Relaxed crystal structures

VMnC (P21212), relaxed in r2SCAN:
{"group": "P2_12_12", "cell": {"a": 4.44, "b": 4.972, "c": 5.657}, "sites": [["V", "4c", 0.2403, 0.1768, 0.142], ["Mn", "4c", 0.2412, 0.6711, 0.3636], ["C", "2a", 0, 0, 0.8757], ["C", "2b", 0, 0.5, 0.6136]]}

V3CS2 (P63/mmc), relaxed in r2SCAN:
{"group": "P6_3/mmc", "cell": {"a": 3.178, "c": 16.846}, "sites": [["V", "2c", "1/3", "2/3", 0.25], ["V", "4f", "1/3", "2/3", 0.0563], ["S", "4f", "1/3", "2/3", 0.6574], ["C", "2a", 0, 0, 0]]}
